Relaxed crystal structures

SnP4O12 (Pbcn), relaxed in r2SCAN:
{"group": "Pbcn", "cell": {"a": 13.205, "b": 7.893, "c": 9.172}, "sites": [["Sn", "4c", 0, 0.1621, 0.25], ["P", "8d", 0.1498, 0.3339, 0.0028], ["P", "8d", 0.1475, 0.0422, 0.5178], ["O", "8d", 0.0675, 0.0328, 0.6346], ["O", "8d", 0.0708, 0.3295, 0.1224], ["O", "8d", 0.1201, 0.1521, 0.3895], ["O", "8d", 0.1353, 0.436, 0.8732], ["O", "8d", 0.1749, 0.1391, 0.9602], ["O", "8d", 0.2462, 0.1164, 0.5886]]}

GeAs4O12 (Pbcn), relaxed in r2SCAN:
{"group": "Pbcn", "cell": {"a": 12.824, "b": 9.362, "c": 8.902}, "sites": [["Ge", "4c", 0, 0.1289, 0.25], ["As", "8d", 0.1455, 0.2942, -0.001], ["As", "8d", 0.1524, 0.0397, 0.516], ["O", "8d", 0.052, 0.0281, 0.6342], ["O", "8d", 0.0509, 0.2706, 0.1258], ["O", "8d", 0.1257, 0.1298, 0.3589], ["O", "8d", 0.1258, 0.3795, 0.8461], ["O", "8d", 0.2041, 0.1237, 0.9708], ["O", "8d", 0.2505, 0.1299, 0.6064]]}

SiP4O12 (Pbcn), relaxed in r2SCAN:
{"group": "Pbcn", "cell": {"a": 12.286, "b": 8.368, "c": 8.535}, "sites": [["Si", "4c", 0, 0.1387, 0.25], ["P", "8d", 0.1446, 0.307, 0.0069], ["P", "8d", 0.1487, 0.0396, 0.5185], ["O", "8d", 0.0616, 0.0209, 0.6413], ["O", "8d", 0.0631, 0.2832, 0.1375], ["O", "8d", 0.114, 0.1371, 0.379], ["O", "8d", 0.1193, 0.3985, 0.8677], ["O", "8d", 0.1887, 0.1289, 0.9638], ["O", "8d", 0.2481, 0.1247, 0.5965]]}

SnSb4O12 (Pbcn), relaxed in r2SCAN:
{"group": "Pbcn", "cell": {"a": 12.827, "b": 8.679, "c": 9.788}, "sites": [["Sn", "4c", 0, 0.3485, 0.25], ["Sb", "8d", 0.1397, 0.3573, -0.0785], ["Sb", "8d", 0.1007, 0.0351, 0.4271], ["O", "8d", 0.0424, 0.0459, 0.6098], ["O", "8d", 0.0299, 0.3387, 0.0451], ["O", "8d", 0.1135, 0.1914, 0.2957], ["O", "8d", 0.1092, 0.4785, 0.7703], ["O", "8d", 0.165, 0.1531, 0.8609], ["O", "8d", 0.2369, 0.0862, 0.5129]]}

SnAs4O12 (Pbcn), relaxed in r2SCAN:
{"group": "Pbcn", "cell": {"a": 13.669, "b": 8.641, "c": 9.329}, "sites": [["Sn", "4c", 0, 0.1555, 0.25], ["As", "8d", 0.1467, 0.3312, -0.0024], ["As", "8d", 0.1476, 0.0381, 0.5138], ["O", "8d", 0.0573, 0.0278, 0.633], ["O", "8d", 0.0599, 0.3173, 0.1225], ["O", "8d", 0.1233, 0.1517, 0.3744], ["O", "8d", 0.1345, 0.4363, 0.8576], ["O", "8d", 0.182, 0.1399, 0.9493], ["O", "8d", 0.2474, 0.1162, 0.5996]]}

SnAs4O12 (Pbcn), relaxed in r2SCAN:
{"group": "Pbcn", "cell": {"a": 11.974, "b": 8.006, "c": 9.652}, "sites": [["Sn", "4c", 0, 0.3507, 0.25], ["As", "8d", 0.1464, 0.3542, -0.0687], ["As", "8d", 0.1009, 0.0304, 0.4371], ["O", "8d", 0.0436, 0.0466, 0.6026], ["O", "8d", 0.0442, 0.3452, 0.0476], ["O", "8d", 0.114, 0.1761, 0.3123], ["O", "8d", 0.1166, 0.4667, 0.791], ["O", "8d", 0.1642, 0.1527, 0.8714], ["O", "8d", 0.2364, 0.0889, 0.5179]]}

GeAs4O12 (Pbcn), relaxed in r2SCAN:
{"group": "Pbcn", "cell": {"a": 11.921, "b": 7.81, "c": 9.188}, "sites": [["Ge", "4c", 0, 0.3486, 0.25], ["As", "8d", 0.1421, 0.3605, -0.0699], ["As", "8d", 0.0999, 0.032, 0.4317], ["O", "8d", 0.0439, 0.0529, 0.6056], ["O", "8d", 0.0411, 0.3455, 0.0546], ["O", "8d", 0.1094, 0.1863, 0.3034], ["O", "8d", 0.1087, 0.4777, 0.7847], ["O", "8d", 0.1621, 0.1564, 0.8625], ["O", "8d", 0.2371, 0.0864, 0.5155]]}

GeAs4O12 (Pbcn), relaxed in HSEsol:
{"group": "Pbcn", "cell": {"a": 12.712, "b": 9.405, "c": 8.942}, "sites": [["Ge", "4c", 0, 0.126, 0.25], ["As", "8d", 0.1471, 0.2894, 0.0027], ["As", "8d", 0.1521, 0.0405, 0.517], ["O", "8d", 0.0518, 0.0277, 0.6339], ["O", "8d", 0.0531, 0.2657, 0.1289], ["O", "8d", 0.1248, 0.1259, 0.36], ["O", "8d", 0.1263, 0.3723, 0.8508], ["O", "8d", 0.2052, 0.121, 0.9769], ["O", "8d", 0.2489, 0.1332, 0.6052]]}
